Relaxed point defects in NaAgGeO3 (P212121)

Each is one defect in a periodic cell, named by the atoms that it adds and removes. Nearby atoms may have rearranged, and its site needn't be the most stable one. Unless it was free, the lattice is the bulk crystal's, which may come from another functional.

O in place of one Ge atom (Ag16Ge15Na16O49, charge -4), loosely relaxed in r2SCAN:
96
Lattice="9.071 7.3718 0 9.071 -7.3718 0 0 7.3718 -10.3295" pbc="T T T"
O 12.328 4.242 -9.878
O 7.583 4.263 -9.875
O 12.288 11.458 -9.859
Ge 6.875 2.681 -9.662
O 12.721 8.59 -9.65
O 3.527 8.693 -9.707
Ge 11.477 9.924 -9.665
O 7.691 11.538 -9.689
O 8.15 1.398 -9.576
Ge 11.461 2.73 -9.629
Ge 6.87 9.989 -9.567
O 8.126 8.67 -9.546
Ag 6.388 6.623 -9.25
Ag 15.816 6.445 -9.184
Ag 2.079 6.408 -9.137
Ag 11.288 6.408 -9.085
O 5.925 2.636 -8.2
O 10.533 9.849 -8.194
O 5.839 10 -8.181
O 10.647 2.63 -8.113
Na 4.66 4.531 -8.019
Na 13.651 4.529 -7.983
Na 8.919 4.656 -8.042
Na 9.141 11.762 -7.897
Na 13.736 8.277 -7.573
O 7.435 6.522 -7.467
Na 9.195 0.956 -7.446
O 3.042 5.873 -7.378
O 12.577 6.425 -7.359
Na 9.22 7.985 -7.353
O 16.88 6.244 -7.346
Na 12.292 1.727 -6.688
O 10.078 5.609 -6.461
Ag 7.018 2.685 -6.376
Ag 2.648 2.813 -6.419
O 5.144 7.961 -6.195
Ag 6.801 9.874 -6.248
Ge 11.483 6.496 -5.959
Ge 6.422 6.742 -6.04
Ge 11.339 -1.219 -5.852
Ge 6.779 -1.099 -5.927
O 14.716 4.865 -5.921
O 5.6 5.091 -5.913
O 5.933 0.407 -5.758
O 1.005 4.842 -5.827
O 10.642 0.373 -5.706
O 10.956 8.136 -5.55
Ag 9.086 4.232 -5.2
O 12.685 3.102 -4.853
O 3.85 3.122 -4.686
O 17.219 3.06 -4.66
O 8.008 2.55 -4.582
O 7.256 7.141 -4.574
O 7.827 -1.382 -4.472
Ge 13.555 4.561 -4.54
Ge 4.661 4.656 -4.464
O 12.452 5.986 -4.504
Ge 8.965 -2.792 -4.442
O 12.375 -1.492 -4.396
Ag 4.801 0.92 -4.06
Ag 13.713 0.875 -4.116
Ag 9.312 8.094 -4.11
Ag 9.297 0.773 -4.045
O 9.507 5.589 -3.27
O 14.529 4.615 -3.073
O 9.94 -2.674 -2.993
Na 11.311 2.726 -3.007
Na 2.255 2.787 -2.959
O 5.61 4.722 -2.995
Na 15.852 2.628 -2.89
Na 7.032 2.847 -2.688
Na 6.742 -0.921 -2.454
Na 7.294 6.335 -2.546
Na 11.373 6.632 -2.478
O 10.353 4.664 -2.435
Na 11.321 -0.916 -2.35
O 3.677 1.185 -2.261
O 12.769 0.957 -2.195
O 8.22 0.858 -2.103
O 17.328 1.132 -2.142
Ag 13.367 4.482 -1.294
Ag 8.809 -2.814 -1.214
Ag 13.525 -2.805 -1.234
Ge 13.761 0.893 -0.763
Ge 4.587 1.026 -0.779
O 14.916 2.292 -0.762
Ag 9.109 4.5 -0.822
Ge 9.209 -6.278 -0.704
O 10.365 -4.87 -0.731
O 5.315 -0.566 -0.702
O 10.444 2.114 -0.749
O 5.883 2.308 -0.727
O 14.652 -0.6 -0.579
Ge 9.155 0.845 -0.637
O 1.018 -0.39 -0.483
O 9.947 -0.702 -0.385

O in place of one Ge atom (Ag16Ge15Na16O49, charge +1, atomic moments summing to 0.9 μB), loosely relaxed in r2SCAN:
96
Lattice="9.071 7.3718 0 9.071 -7.3718 0 0 7.3718 -10.3295" pbc="T T T"
O 7.729 4.253 -9.911
O 7.622 11.587 -9.795
O 12.169 11.628 -9.767
O 8.047 1.274 -9.694
O 12.097 4.199 -9.737
Ge 11.302 2.647 -9.612
Ge 6.94 2.72 -9.629
O 3.447 8.67 -9.629
O 8.023 8.696 -9.613
O 12.645 8.784 -9.588
Ge 6.809 10.05 -9.585
Ge 11.375 10.075 -9.596
Ag 2.041 6.444 -9.251
Ag 15.636 6.445 -9.127
Ag 6.562 6.502 -9.142
Ag 11.301 6.596 -9.133
O 10.301 2.489 -8.176
O 6.145 2.734 -8.069
Na 9.011 4.639 -8.065
O 5.875 10.019 -8.111
O 10.422 9.964 -8.132
Na 4.588 4.58 -7.926
Na 13.56 4.591 -7.945
Na 9.032 11.868 -7.927
Na 8.984 0.74 -7.579
Na 4.496 8.244 -7.615
Na 9.071 8.17 -7.59
Na 13.822 8.422 -7.487
O 3.153 6.347 -7.399
O 12.519 6.638 -7.353
O 16.73 6.236 -7.313
O 7.65 6.34 -7.331
O 10.538 4.859 -6.515
Ag 2.45 2.761 -6.335
Ag 11.189 2.863 -6.266
Ag 7.003 10.107 -6.271
Ag 7.142 2.928 -6.145
Ge 11.386 6.335 -6.042
O 10.106 -2.261 -5.905
Ge 11.342 -0.935 -5.901
Ge 6.742 -1.038 -5.828
O 5.649 5.012 -5.791
O 14.597 4.983 -5.836
Ge 6.748 6.486 -5.83
O 5.781 7.963 -5.804
O 10.548 0.639 -5.674
O 10.379 7.77 -5.72
O 6.087 0.574 -5.593
O 12.608 3.139 -4.71
O 17.454 3.086 -4.667
O 3.673 3.172 -4.681
Ge 9.101 -2.692 -4.468
O 12.39 -1.275 -4.471
Ge 13.473 4.66 -4.459
O 12.285 6.022 -4.486
O 7.822 -1.401 -4.412
Ge 4.492 4.706 -4.437
O 7.736 6.399 -4.359
O 8.381 3.109 -4.323
O 9.193 4.245 -4.28
Ag 9.041 8.066 -4.159
Ag 9.265 0.774 -3.977
Ag 4.771 0.892 -3.983
Ag 13.81 0.966 -4.023
O 9.816 4.404 -3.07
O 10.063 -2.57 -3.014
O 14.402 4.693 -2.98
O 5.356 4.731 -2.915
Na 11.366 2.702 -2.788
Na 2.311 2.869 -2.792
Na 15.913 2.894 -2.794
Na 6.762 2.856 -2.659
Na 11.332 6.509 -2.466
Na 6.703 6.513 -2.356
Na 6.757 -0.916 -2.328
Na 11.424 -0.845 -2.32
O 17.221 1.077 -2.271
O 8.176 1.012 -2.166
O 3.623 1.056 -2.204
O 12.778 1.089 -2.171
Ag 8.944 -2.748 -1.232
Ag 13.337 4.568 -1.154
Ag 13.349 -2.792 -1.074
Ag 8.853 4.573 -1.146
Ge 9.098 -6.412 -0.796
O 10.303 -5.059 -0.758
Ge 4.537 0.983 -0.71
Ge 9.117 0.992 -0.685
Ge 13.694 1.045 -0.681
O 5.732 2.351 -0.675
O 10.301 2.385 -0.695
O 14.888 2.409 -0.682
O 9.887 6.765 -0.667
O 5.348 -0.555 -0.505
O 9.986 -0.509 -0.458
O 14.449 -0.521 -0.482

O in place of one Ge atom (Ag16Ge15Na16O49, charge -1, atomic moments summing to 0.9 μB), loosely relaxed in r2SCAN:
96
Lattice="9.071 7.3718 0 9.071 -7.3718 0 0 7.3718 -10.3295" pbc="T T T"
O 7.71 4.266 -9.896
O 12.149 4.195 -9.779
O 7.603 11.571 -9.797
O 12.175 11.628 -9.808
O 3.441 8.663 -9.651
O 8.07 1.3 -9.635
Ge 6.942 2.725 -9.605
Ge 11.315 2.663 -9.629
O 8.043 8.699 -9.585
O 12.668 8.797 -9.577
Ge 6.797 10.025 -9.594
Ge 11.386 10.076 -9.611
Ag 1.988 6.426 -9.214
Ag 6.502 6.541 -9.119
Ag 15.665 6.471 -9.121
Ag 11.322 6.568 -9.119
O 10.338 2.547 -8.194
O 10.419 9.981 -8.16
O 5.831 9.983 -8.145
O 6.142 2.748 -8.048
Na 8.999 4.689 -8.048
Na 4.566 4.581 -7.939
Na 13.574 4.576 -7.939
Na 9.009 11.843 -7.93
Na 4.347 8.274 -7.575
Na 9.048 0.821 -7.526
Na 9.101 8.157 -7.496
Na 13.824 8.447 -7.461
O 3.085 6.287 -7.385
O 7.591 6.376 -7.35
O 12.607 6.609 -7.381
O 16.78 6.281 -7.32
O 10.427 5.072 -6.472
Ag 2.478 2.759 -6.348
Ag 11.324 2.983 -6.303
Ag 6.924 10.054 -6.284
Ag 7.174 2.989 -6.132
Ge 11.437 6.42 -6.056
Ge 11.278 -1.011 -5.878
O 1.007 4.996 -5.892
O 5.681 7.937 -5.851
Ge 6.777 -1 -5.842
O 5.585 5.005 -5.846
O 14.657 5.01 -5.847
Ge 6.717 6.49 -5.816
O 10.615 7.954 -5.716
O 10.468 0.534 -5.647
O 6.114 0.607 -5.601
O 3.704 3.131 -4.673
O 17.293 3.116 -4.656
O 12.731 3.155 -4.673
Ge 9.035 -2.723 -4.46
O 12.348 -1.342 -4.462
Ge 4.499 4.68 -4.454
Ge 13.537 4.692 -4.455
O 12.371 6.064 -4.501
O 7.842 -1.355 -4.418
O 7.642 6.422 -4.367
O 8.379 3.111 -4.317
O 9.311 4.19 -4.301
Ag 9.197 8.102 -4.118
Ag 4.767 0.882 -3.998
Ag 13.786 0.925 -4.028
Ag 9.259 0.795 -3.943
O 10.022 -2.628 -3.017
O 9.851 4.401 -3.004
O 14.477 4.74 -2.974
Na 2.232 2.744 -2.883
O 5.364 4.719 -2.93
Na 11.387 2.704 -2.843
Na 15.876 2.819 -2.806
Na 6.773 2.848 -2.692
Na 11.2 6.494 -2.549
Na 6.741 6.519 -2.378
Na 6.778 -0.892 -2.329
Na 11.391 -0.877 -2.324
O 3.609 1.021 -2.215
O 12.769 1.066 -2.152
O 17.219 1.083 -2.212
O 8.171 1.005 -2.126
Ag 8.917 -2.794 -1.232
Ag 8.772 4.515 -1.19
Ag 13.349 4.584 -1.19
Ag 13.339 -2.832 -1.14
Ge 9.095 -6.403 -0.763
O 10.31 -5.049 -0.764
Ge 4.522 0.964 -0.726
Ge 9.128 0.975 -0.659
Ge 13.703 1.031 -0.674
O 5.743 2.314 -0.698
O 10.329 2.347 -0.709
O 14.891 2.402 -0.66
O 9.881 6.772 -0.615
O 5.345 -0.567 -0.515
O 14.473 -0.526 -0.479
O 9.984 -0.535 -0.436

O in place of one Ge atom (Ag16Ge15Na16O49, charge -3, atomic moments summing to 0.9 μB), loosely relaxed in r2SCAN:
96
Lattice="9.071 7.3718 0 9.071 -7.3718 0 0 7.3718 -10.3295" pbc="T T T"
O 7.598 4.243 -9.875
O 12.301 4.244 -9.879
O 12.285 11.466 -9.868
Ge 6.902 2.659 -9.65
O 3.503 8.688 -9.695
Ge 11.483 9.929 -9.656
O 7.689 11.535 -9.693
O 8.164 1.36 -9.59
Ge 11.44 2.729 -9.626
O 12.722 8.595 -9.645
O 8.121 8.677 -9.554
Ge 6.859 9.989 -9.558
Ag 2.079 6.382 -9.172
Ag 15.8 6.437 -9.172
Ag 6.386 6.619 -9.247
Ag 11.285 6.438 -9.1
O 5.98 2.61 -8.168
O 10.536 9.858 -8.189
O 5.835 10.009 -8.167
O 10.623 2.646 -8.108
Na 8.958 4.707 -8.108
Na 4.669 4.523 -8.014
Na 13.621 4.535 -7.972
Na 9.127 11.761 -7.881
Na 13.737 8.272 -7.568
Na 9.226 0.918 -7.491
O 7.449 6.512 -7.478
O 3.03 5.879 -7.391
O 12.533 6.436 -7.355
Na 9.201 8.02 -7.369
O 16.875 6.252 -7.344
Na 12.321 1.717 -6.71
Ag 2.649 2.812 -6.419
O 10.052 5.601 -6.424
Ag 7.05 2.656 -6.336
O 5.173 7.952 -6.174
Ag 6.803 9.9 -6.246
Ge 6.447 6.728 -6.042
Ge 11.329 -1.217 -5.863
Ge 6.786 -1.079 -5.918
O 14.7 4.908 -5.92
O 5.625 5.074 -5.912
Ge 11.464 6.504 -5.944
O 0.997 4.844 -5.823
O 10.63 0.378 -5.709
O 5.968 0.451 -5.745
O 10.918 8.134 -5.535
Ag 9.072 4.284 -5.206
O 12.68 3.109 -4.857
O 3.865 3.11 -4.701
O 17.202 3.073 -4.646
O 7.323 7.084 -4.59
O 7.828 -1.368 -4.464
O 8.044 2.654 -4.538
Ge 13.553 4.567 -4.54
Ge 4.656 4.656 -4.478
O 12.432 5.985 -4.496
Ge 8.962 -2.783 -4.434
O 12.373 -1.492 -4.413
Ag 4.798 0.91 -4.052
Ag 13.722 0.865 -4.113
Ag 9.309 8.186 -4.095
Ag 9.313 0.782 -4.04
O 9.561 5.455 -3.397
O 14.524 4.624 -3.071
O 9.939 -2.67 -2.987
Na 11.387 2.677 -2.959
O 5.587 4.719 -2.995
Na 15.85 2.64 -2.869
Na 2.286 2.816 -2.942
Na 6.942 2.81 -2.68
O 10.328 4.642 -2.49
Na 7.181 6.37 -2.533
Na 11.411 6.635 -2.485
Na 6.753 -0.917 -2.429
Na 11.335 -0.931 -2.349
O 3.68 1.179 -2.256
O 12.786 0.953 -2.192
O 17.319 1.088 -2.156
O 8.228 0.895 -2.121
Ag 13.397 4.477 -1.28
Ag 8.814 -2.823 -1.213
Ag 13.505 -2.809 -1.23
Ge 13.768 0.889 -0.752
Ge 4.572 1.02 -0.761
Ag 9.082 4.495 -0.842
Ge 9.214 -6.311 -0.72
O 10.361 -4.903 -0.738
O 5.303 -0.57 -0.69
O 10.433 2.157 -0.743
O 5.861 2.307 -0.708
O 14.926 2.284 -0.741
O 14.645 -0.612 -0.57
Ge 9.153 0.869 -0.646
O 10.083 6.929 -0.541
O 9.953 -0.674 -0.403

Na in place of one O atom (Ag16Ge16Na17O47, charge +1), loosely relaxed in r2SCAN:
96
Lattice="9.071 7.3718 0 9.071 -7.3718 0 0 7.3718 -10.3295" pbc="T T T"
O 7.834 11.646 -10.071
O 12.111 4.249 -9.83
O 12.19 11.601 -9.782
O 7.697 4.221 -9.731
O 12.55 8.678 -9.67
Ge 6.929 10.197 -9.688
O 8.024 1.299 -9.59
Ge 11.338 2.691 -9.632
O 3.51 8.736 -9.619
O 8.052 8.765 -9.628
Ge 11.376 10.061 -9.606
Ge 6.858 2.698 -9.545
Ag 15.667 6.436 -9.156
Ag 2.008 6.474 -9.233
Ag 6.631 6.499 -9.166
Ag 11.036 6.483 -9.117
O 10.408 2.618 -8.15
O 5.983 10.165 -8.211
O 5.885 2.595 -8.098
O 10.44 9.955 -8.141
Na 13.553 4.593 -8
Na 9.049 11.885 -8.038
Na 4.519 4.537 -7.929
Na 9.042 4.507 -7.811
Na 4.605 8.265 -7.584
Na 9.009 0.857 -7.535
Na 9.025 8.244 -7.524
Na 13.542 8.185 -7.535
O 3.071 6.286 -7.405
O 7.719 6.277 -7.354
O 12.069 6.232 -7.271
O 16.737 6.232 -7.347
Ag 16.084 2.872 -6.36
Ag 11.479 3.022 -6.394
Ag 2.457 2.778 -6.322
Ag 6.972 2.82 -6.289
Ge 11.173 -1.072 -5.955
Ge 6.708 -1.02 -5.888
O 0.946 4.92 -5.885
O 14.536 5.019 -5.86
O 5.494 5.094 -5.887
Ge 6.799 6.362 -5.871
Ge 11.15 6.366 -5.782
O 5.903 0.522 -5.718
O 10.339 0.46 -5.724
O 6.044 7.955 -5.745
O 9.998 4.986 -5.615
O 10.39 7.936 -5.632
O 3.622 3.249 -4.638
O 8.115 3.183 -4.593
O 12.603 3.241 -4.596
O 17.176 3.163 -4.58
O 7.774 -1.313 -4.456
O 12.273 -1.217 -4.507
Ge 4.429 4.791 -4.465
Ge 8.957 -2.691 -4.433
Ge 13.491 4.758 -4.422
O 7.748 6.064 -4.387
O 12.27 6.097 -4.368
Na 11.866 1.156 -4.291
Ag 9.069 0.956 -4.067
Ge 8.951 4.676 -4.101
Ag 4.735 0.97 -4.033
Ag 9.159 8.294 -3.966
Ag 14.378 0.914 -3.842
O 9.903 -2.591 -2.964
O 5.328 4.883 -2.969
O 14.43 4.825 -2.948
Na 2.237 2.878 -2.805
Na 6.69 2.902 -2.795
Na 15.929 3.03 -2.629
Na 11.657 3.097 -2.469
Na 6.778 -0.76 -2.387
Na 11.393 6.798 -2.35
Na 11.324 -0.972 -2.269
O 12.923 1.152 -2.276
O 3.699 1.206 -2.188
O 8.119 1.162 -2.17
Na 6.847 6.423 -2.236
O 17.132 1.1 -2.149
Ag 9.101 4.627 -1.584
Ag 13.336 -2.767 -1.163
Ag 8.868 -2.734 -1.099
Ag 4.37 -2.598 -1.052
Ge 9.05 -6.382 -0.713
O 10.285 -5.053 -0.723
Ge 13.706 1.035 -0.696
Ge 4.613 1.108 -0.699
Ge 9.1 1.072 -0.73
O 10.323 2.435 -0.736
O 5.779 2.483 -0.711
O 14.847 2.434 -0.641
O 9.865 6.802 -0.604
O 9.939 -0.452 -0.542
O 14.463 -0.522 -0.494
O 5.425 -0.436 -0.515

Na in place of one O atom (Ag16Ge16Na17O47, charge +3), loosely relaxed in r2SCAN:
96
Lattice="9.071 7.3718 0 9.071 -7.3718 0 0 7.3718 -10.3295" pbc="T T T"
Na 10.317 9.151 -10.226
O 12.499 8.644 -9.882
O 12.085 4.207 -9.838
O 3.526 4.434 -9.756
O 7.921 11.74 -9.766
Ge 11.412 2.604 -9.658
Ge 6.628 2.656 -9.721
O 7.463 4.185 -9.705
O 3.688 8.702 -9.671
O 8.131 8.958 -9.654
O 7.891 1.375 -9.585
Ge 6.924 10.325 -9.571
Ag 10.763 6.266 -9.273
Ag 15.727 6.437 -9.251
Ag 2.07 6.64 -9.107
Ge 12.596 10.222 -9.023
Ag 6.816 6.394 -8.949
O 5.32 2.646 -8.418
O 10.443 2.437 -8.217
O 11.061 10.021 -8.154
O 5.928 10.152 -8.159
Na 13.46 4.517 -8.015
Na 9.35 11.966 -7.959
Na 9.01 4.264 -7.802
Na 4.68 5.049 -7.779
Na 13.518 7.775 -7.723
Na 9.027 0.836 -7.479
O 11.968 6.192 -7.492
O 16.87 6.246 -7.462
Na 9.124 8.283 -7.404
Na 4.636 8.378 -7.431
O 3.145 6.52 -7.28
O 7.844 6.165 -7.169
Ag 11.544 2.719 -6.455
Ag 7.077 10.259 -6.399
Ag 2.72 2.773 -6.191
Ge 6.794 -1.064 -6.044
O 5.892 0.451 -5.963
Ag 6.418 2.643 -5.978
O 14.606 5.013 -6.04
Ge 11.221 6.324 -5.912
Ge 11.269 -0.901 -5.806
O 10.108 4.909 -5.817
O 1.097 5.029 -5.829
O 5.616 5.01 -5.739
Ge 6.874 6.347 -5.718
O 10.418 0.603 -5.555
O 6.097 7.907 -5.641
O 10.508 7.902 -5.643
O 12.841 3.077 -4.87
O 8.164 3.141 -4.675
O 17.362 3.109 -4.731
O 7.786 -1.357 -4.572
Ge 13.554 4.649 -4.619
O 12.391 6.034 -4.558
Ge 9.023 -2.694 -4.473
O 12.337 -1.258 -4.392
O 3.721 3.209 -4.429
Ge 9.061 4.604 -4.391
Ge 4.483 4.79 -4.327
O 7.926 6.021 -4.297
Ag 4.702 0.965 -4.223
Ag 13.809 0.848 -4.057
Ag 9.076 0.908 -3.976
Ag 9.312 8.275 -3.941
Na 11.37 2.694 -3.218
O 14.47 4.663 -3.125
Na 15.877 2.763 -2.97
O 10.093 4.599 -2.958
O 9.817 -2.626 -2.916
O 5.432 4.91 -2.879
Na 6.475 -0.834 -2.797
Na 6.761 3.021 -2.812
Na 2.246 2.846 -2.722
Na 11.062 -0.808 -2.372
Na 11.367 6.543 -2.371
O 7.752 1.047 -2.335
O 12.567 1.009 -2.307
Na 6.891 6.537 -2.314
O 3.947 0.923 -2.175
O 17.226 1.096 -2.154
Ag 13.494 4.583 -1.299
Ag 9.063 4.54 -1.158
Ag 8.688 -2.871 -1.12
Ag 13.301 -2.692 -1.146
Ge 13.618 0.904 -0.923
O 14.766 2.322 -0.887
Ge 9.041 -6.362 -0.655
O 10.312 -5.072 -0.719
Ge 7.961 0.451 -0.725
Ge 4.835 1.184 -0.716
O 5.88 2.649 -0.69
O 14.474 -0.57 -0.581
O 9.485 -0.42 -0.548
O 6.138 -0.13 -0.478
O 9.862 6.848 -0.431

Na in place of one O atom (Ag16Ge16Na17O47, charge -1), relaxed in r2SCAN:
96
Lattice="9.071 7.3718 0 9.071 -7.3718 0 0 7.3718 -10.3295" pbc="T T T"
O 7.641 11.602 -9.991
O 12.088 4.251 -9.794
O 7.603 4.254 -9.731
O 7.899 8.67 -9.672
Ge 6.808 10.098 -9.652
O 8.021 1.342 -9.591
Ge 11.327 2.686 -9.639
O 3.436 8.687 -9.621
O 12.493 8.776 -9.64
Ge 11.402 10.367 -9.606
Ge 6.821 2.701 -9.54
O 3.562 4.298 -9.365
Ag 2.259 6.191 -9.39
Ag 10.961 6.611 -9.253
Ag 15.654 6.451 -9.165
Ag 6.695 6.54 -9.114
O 10.356 2.592 -8.181
O 5.842 10.088 -8.172
Na 9.058 11.871 -8.058
O 5.959 2.556 -8.027
Na 13.534 4.615 -8.044
O 10.586 10.065 -8.031
Na 9.053 4.551 -7.937
Na 9.094 0.76 -7.589
Na 4.753 4.562 -7.632
Na 9.108 8.331 -7.642
Na 13.485 8.274 -7.572
Na 4.602 8.204 -7.526
O 16.753 6.225 -7.358
O 12.086 6.331 -7.43
O 3.181 6.365 -7.263
O 7.77 6.297 -7.243
Ag 11.515 2.904 -6.486
Ag 6.977 10.191 -6.391
Ag 7.072 2.722 -6.234
Ag 2.555 2.857 -6.235
Ge 6.683 -1.053 -5.928
Ge 11.235 -1.041 -5.866
O 0.97 4.969 -5.87
O 14.512 4.987 -5.933
Ge 11.204 6.409 -5.922
O 10.078 4.982 -5.846
O 5.886 0.489 -5.736
O 5.632 5.091 -5.68
Ge 6.907 6.381 -5.732
O 10.395 7.937 -5.689
O 10.315 0.448 -5.63
O 6.119 7.941 -5.555
O 17.207 3.096 -4.653
O 12.617 3.169 -4.725
Ge 8.954 -2.741 -4.466
O 7.661 -1.464 -4.467
O 8.231 3.136 -4.538
O 3.708 3.268 -4.51
Ge 13.452 4.706 -4.51
O 12.305 6.103 -4.512
O 12.29 -1.228 -4.374
Ge 9.122 4.63 -4.342
Ge 4.491 4.821 -4.315
O 7.933 6.014 -4.291
Ag 8.864 0.711 -4.037
Ag 4.704 0.924 -4.024
Na 11.528 1.359 -4.042
Ag 9.22 8.309 -3.976
Ag 14.175 0.784 -3.774
O 9.873 -2.646 -2.985
O 14.259 4.656 -2.962
O 10.112 4.676 -2.919
Na 2.238 2.846 -2.776
O 5.429 4.921 -2.847
Na 6.744 2.867 -2.732
Na 15.882 2.913 -2.709
Na 6.589 -1.005 -2.37
Na 11.909 3.317 -2.434
Na 11.241 6.582 -2.361
O 7.712 0.838 -2.261
Na 11.23 -0.978 -2.219
O 3.595 1.064 -2.189
O 17.179 1.104 -2.16
O 12.795 1.168 -2.208
Na 7.086 6.304 -2.03
Ag 8.803 -2.679 -1.102
Ag 13.355 -2.712 -1.084
Ge 8.949 1.152 -0.973
Ag 4.49 -2.565 -0.864
Ag 9.592 3.619 -0.885
Ge 9.073 -6.342 -0.7
O 10.254 -4.96 -0.731
Ge 4.538 1.047 -0.713
O 5.638 2.471 -0.698
O 9.73 -0.453 -0.604
Ge 13.618 1.063 -0.64
O 14.839 2.41 -0.648
O 5.393 -0.452 -0.453
O 14.436 -0.481 -0.492
O 9.86 6.867 -0.51

Na in place of one O atom (Ag16Ge16Na17O47, charge +2, atomic moments summing to 0.9 μB), relaxed in r2SCAN:
96
Lattice="9.071 7.3718 0 9.071 -7.3718 0 0 7.3718 -10.3295" pbc="T T T"
O 7.821 11.65 -10.065
O 12.092 4.253 -9.834
O 12.17 11.603 -9.79
O 7.689 4.22 -9.734
O 12.532 8.676 -9.674
Ge 6.921 10.198 -9.674
O 8.014 1.294 -9.598
Ge 11.333 2.689 -9.639
O 3.497 8.73 -9.621
O 8.038 8.763 -9.628
Ge 11.361 10.059 -9.613
Ge 6.85 2.697 -9.547
Ag 2.009 6.472 -9.261
Ag 6.645 6.492 -9.159
Ag 15.678 6.438 -9.148
Ag 11.035 6.493 -9.138
O 10.401 2.617 -8.156
O 5.978 10.177 -8.19
O 5.891 2.601 -8.085
O 10.429 9.951 -8.143
Na 9.067 11.891 -8.054
Na 4.513 4.551 -7.952
Na 13.542 4.621 -8.009
Na 9.078 4.524 -7.854
Na 9.041 0.838 -7.564
Na 4.603 8.26 -7.588
Na 9.026 8.242 -7.539
Na 13.552 8.18 -7.54
O 3.058 6.284 -7.415
O 16.763 6.224 -7.345
O 7.747 6.268 -7.346
O 12.048 6.267 -7.271
Ag 11.485 3.04 -6.416
Ag 2.458 2.765 -6.335
Ag 16.033 2.895 -6.326
Ag 6.906 2.836 -6.24
Ge 11.166 -1.088 -5.962
Ge 6.747 -1.011 -5.883
O 0.956 4.888 -5.883
O 5.551 5.068 -5.88
O 14.551 5.052 -5.856
Ge 6.827 6.366 -5.868
Ge 11.139 6.388 -5.778
O 10.322 0.437 -5.711
O 5.985 0.563 -5.712
O 6.087 7.966 -5.726
O 9.999 4.996 -5.606
O 10.353 7.952 -5.604
O 3.655 3.23 -4.67
O 17.2 3.113 -4.581
O 8.087 3.195 -4.572
O 12.594 3.271 -4.615
O 12.292 -1.226 -4.531
Ge 4.441 4.782 -4.474
Ge 8.979 -2.723 -4.426
O 7.791 -1.35 -4.444
Ge 13.486 4.783 -4.425
O 7.779 6.099 -4.365
O 12.277 6.134 -4.378
Na 11.895 1.164 -4.342
Ag 9.045 0.945 -4.066
Ge 8.957 4.685 -4.103
Ag 4.767 0.973 -4.037
Ag 9.064 8.273 -3.982
Ag 14.392 0.889 -3.824
O 9.927 -2.624 -2.963
O 5.328 4.881 -2.974
O 14.421 4.837 -2.949
Na 2.282 2.878 -2.801
Na 6.671 2.913 -2.753
Na 15.904 3.047 -2.619
Na 11.641 3.075 -2.491
Na 6.775 -0.776 -2.362
Na 11.334 -0.966 -2.278
O 12.92 1.127 -2.282
Na 11.442 6.797 -2.325
O 17.098 1.105 -2.151
O 3.725 1.203 -2.194
O 8.101 1.17 -2.178
Na 6.83 6.403 -2.194
Ag 9.115 4.631 -1.555
Ag 13.334 -2.758 -1.158
Ag 8.884 -2.745 -1.094
Ag 4.351 -2.619 -1.064
Ge 9.038 -6.379 -0.723
O 10.279 -5.061 -0.735
Ge 13.693 1.028 -0.694
Ge 4.616 1.1 -0.69
Ge 9.083 1.074 -0.734
O 10.301 2.443 -0.743
O 5.763 2.49 -0.687
O 9.922 -0.45 -0.56
O 14.828 2.435 -0.632
O 9.852 6.802 -0.637
O 14.452 -0.526 -0.471
O 5.417 -0.446 -0.495

Na in place of one Ge atom (Ag16Ge15Na17O48, charge -3), relaxed in r2SCAN:
96
Lattice="9.071 7.3718 0 9.071 -7.3718 0 0 7.3718 -10.3295" pbc="T T T"
O 12.241 4.233 -9.781
O 7.611 4.274 -9.834
O 7.671 11.573 -9.763
O 3.489 8.723 -9.652
O 12.215 11.538 -9.749
O 8.038 1.38 -9.611
Ge 6.825 2.726 -9.642
Ge 11.368 2.724 -9.622
O 8.059 8.681 -9.554
O 12.659 8.672 -9.612
Ge 6.853 10.037 -9.603
Ge 11.409 9.996 -9.603
Ag 15.716 6.444 -9.172
Ag 6.489 6.535 -9.16
Ag 2.059 6.451 -9.141
Ag 11.209 6.462 -9.113
O 10.402 2.591 -8.186
O 5.861 2.663 -8.192
O 5.858 9.964 -8.17
O 10.46 9.915 -8.134
Na 9.096 11.841 -7.95
Na 4.561 4.533 -7.928
Na 8.919 4.545 -7.863
Na 13.604 4.522 -7.919
Na 4.383 8.259 -7.568
Na 9.055 0.871 -7.467
Na 9.119 8.133 -7.487
Na 13.676 8.282 -7.548
O 3.175 6.219 -7.358
O 7.576 6.393 -7.379
O 12.464 6.435 -7.396
O 16.783 6.228 -7.343
Ag 6.983 2.715 -6.394
Ag 2.51 2.743 -6.319
Ag 11.416 2.899 -6.29
Ag 6.969 10.063 -6.321
O 10.282 5.039 -6.2
Ge 11.381 6.358 -5.989
Ge 6.729 -1.074 -5.892
Ge 11.327 -1.042 -5.872
O 14.665 4.882 -5.852
O 1.033 4.978 -5.884
O 5.535 5.091 -5.871
Ge 6.713 6.508 -5.838
O 5.73 7.99 -5.826
O 5.87 0.425 -5.728
O 10.549 0.501 -5.713
O 10.627 7.939 -5.706
O 7.994 2.798 -4.69
O 17.3 3.135 -4.669
O 12.743 3.125 -4.622
O 3.702 3.169 -4.631
Ge 9.02 -2.692 -4.472
O 7.817 -1.34 -4.467
O 12.431 6.084 -4.504
O 12.344 -1.363 -4.415
Ge 4.544 4.696 -4.439
Na 9.076 4.663 -4.402
Ge 13.535 4.67 -4.434
O 7.708 6.418 -4.433
Ag 9.145 1.002 -4.12
Ag 4.74 0.94 -4.026
Ag 13.773 0.913 -4.024
Ag 9.287 8.168 -4.049
O 9.949 -2.598 -2.993
O 14.502 4.744 -2.973
Na 2.229 2.84 -2.854
O 5.442 4.766 -2.942
Na 11.29 2.783 -2.801
Na 15.877 2.818 -2.84
Na 6.944 2.886 -2.763
O 10.267 4.692 -2.576
Na 6.744 -0.835 -2.408
Na 11.266 -0.809 -2.384
Na 6.938 6.468 -2.359
Na 11.314 6.575 -2.404
O 12.717 1.026 -2.178
O 17.279 1.145 -2.181
O 3.627 1.154 -2.205
O 8.154 0.948 -2.098
Ag 8.818 -2.752 -1.192
Ag 13.4 -2.77 -1.162
Ag 13.314 4.584 -1.187
Ag 8.986 4.523 -1.066
O 14.862 2.368 -0.754
Ge 9.126 -6.28 -0.704
O 10.307 -4.887 -0.733
Ge 9.107 0.906 -0.65
Ge 4.563 1.043 -0.74
Ge 13.687 0.983 -0.728
O 10.384 2.18 -0.679
O 5.804 2.367 -0.717
O 5.335 -0.518 -0.559
O 14.539 -0.533 -0.542
O 0.918 -0.396 -0.463
O 9.909 -0.642 -0.424
